Relaxed structures: I41/amd Sn(110) on Pnma FeB(210)

5 cells of Sn(110) on 2 of FeB(210), with [1-10] along [001]; the film is strained by +0.5% and −1.4% in the plane and +0.6% along its normal. The learned potential PET-MAD placed the film on the substrate, for up to three pairs of terminations. DFT then relaxed up to 6 Å on each side of the interface, with the rest of the substrate held and the rest of the film rigid, and the same atoms of each slab alone.

The slab of Pnma FeB(210) alone (48 B and 48 Fe atoms), relaxed in r2SCAN+rVV10:
96
Lattice="-8.1348 0 0 -4.0674 -8.0003 0 0 0 24" pbc="T T F"
B -6.567 -4.354 6.653
B -2.499 -4.354 6.653
B -7.669 -0.354 6.653
B -3.602 -0.354 6.653
Fe -10.652 -6.486 6.794
Fe -6.585 -6.486 6.794
Fe -7.651 -2.486 6.794
Fe -3.583 -2.486 6.794
Fe -8.619 -4.891 7.225
Fe -4.551 -4.891 7.225
Fe -5.617 -0.891 7.225
Fe -1.55 -0.891 7.225
B -8.601 -7.024 7.366
B -4.533 -7.024 7.366
B -5.635 -3.024 7.366
B -1.568 -3.024 7.366
B -7.669 -6.229 8.649
B -3.602 -6.229 8.649
B -6.567 -2.228 8.649
B -2.499 -2.228 8.649
Fe -6.585 -4.361 8.79
Fe -2.518 -4.361 8.79
Fe -7.651 -0.361 8.79
Fe -3.584 -0.361 8.79
Fe -9.685 -6.766 9.221
Fe -5.617 -6.766 9.221
Fe -8.619 -2.766 9.221
Fe -4.551 -2.766 9.221
B -8.601 -4.899 9.362
B -4.533 -4.899 9.362
B -5.635 -0.898 9.362
B -1.568 -0.898 9.362
B -7.669 -4.103 10.645
B -3.602 -4.103 10.645
B -6.567 -0.103 10.645
B -2.499 -0.103 10.645
Fe -7.651 -6.236 10.787
Fe -3.583 -6.236 10.787
Fe -6.585 -2.236 10.787
Fe -2.518 -2.236 10.787
Fe -9.685 -4.641 11.217
Fe -5.617 -4.641 11.217
Fe -4.551 -0.64 11.217
Fe -0.484 -0.64 11.217
B -9.703 -6.773 11.358
B -5.635 -6.773 11.358
B -8.601 -2.773 11.358
B -4.533 -2.773 11.358
B -10.634 -5.978 12.642
B -6.567 -5.978 12.642
B -7.669 -1.978 12.642
B -3.602 -1.978 12.642
Fe -7.651 -4.111 12.783
Fe -3.583 -4.111 12.783
Fe -6.585 -0.111 12.783
Fe -2.518 -0.111 12.783
Fe -8.629 -6.509 13.218
Fe -4.562 -6.509 13.218
Fe -5.605 -2.517 13.228
Fe -1.538 -2.517 13.228
B -9.704 -4.647 13.351
B -5.636 -4.647 13.351
B -4.54 -0.645 13.352
B -0.472 -0.645 13.352
B -11.736 -7.843 14.625
B -7.668 -7.843 14.625
B -6.569 -3.844 14.629
B -2.502 -3.844 14.629
Fe -10.654 -5.983 14.799
Fe -6.587 -5.983 14.799
Fe -7.651 -1.977 14.801
Fe -3.583 -1.977 14.801
Fe -8.611 -4.379 15.172
Fe -4.543 -4.379 15.172
Fe -5.63 -0.38 15.167
Fe -1.562 -0.38 15.167
B -8.548 -6.513 15.382
B -4.48 -6.513 15.382
B -5.69 -2.51 15.388
B -1.623 -2.51 15.388
Fe -11.688 -7.884 16.76
Fe -7.62 -7.884 16.76
Fe -6.617 -3.879 16.761
Fe -2.55 -3.879 16.761
B -7.68 -5.714 16.878
B -3.613 -5.714 16.878
B -6.556 -1.711 16.875
B -2.489 -1.711 16.875
Fe -9.706 -6.276 17.044
Fe -5.639 -6.276 17.044
Fe -8.607 -2.278 17.052
Fe -4.539 -2.278 17.052
B -8.675 -4.364 17.312
B -4.607 -4.364 17.312
B -5.569 -0.355 17.312
B -1.502 -0.355 17.312

The strained slab of I41/amd Sn(110) alone (30 Sn atoms), relaxed in r2SCAN+rVV10:
30
Lattice="-8.1348 0 0 -4.0674 -8.0003 0 0 0 24" pbc="T T F"
Sn -11.209 -7.007 6.815
Sn -7.143 -5.407 6.816
Sn -3.075 -3.808 6.816
Sn -7.142 -2.208 6.815
Sn -3.075 -0.607 6.815
Sn -5.32 -7.155 8.752
Sn -9.388 -5.555 8.753
Sn -5.321 -3.955 8.753
Sn -1.253 -2.355 8.752
Sn -5.32 -0.755 8.752
Sn -7.372 -6.859 10.989
Sn -3.305 -5.259 10.99
Sn -7.372 -3.659 10.99
Sn -3.305 -2.059 10.99
Sn -7.372 -0.459 10.989
Sn -9.56 -7.207 13.007
Sn -5.493 -5.607 13.007
Sn -9.56 -4.007 13.007
Sn -5.493 -2.407 13.007
Sn -1.425 -0.807 13.007
Sn -3.458 -6.418 15.142
Sn -7.525 -4.818 15.142
Sn -3.458 -3.218 15.142
Sn -7.525 -1.618 15.142
Sn -3.458 -0.018 15.142
Sn -5.493 -7.214 17.149
Sn -9.56 -5.614 17.149
Sn -5.493 -4.013 17.149
Sn -1.425 -2.413 17.149
Sn -5.493 -0.813 17.149
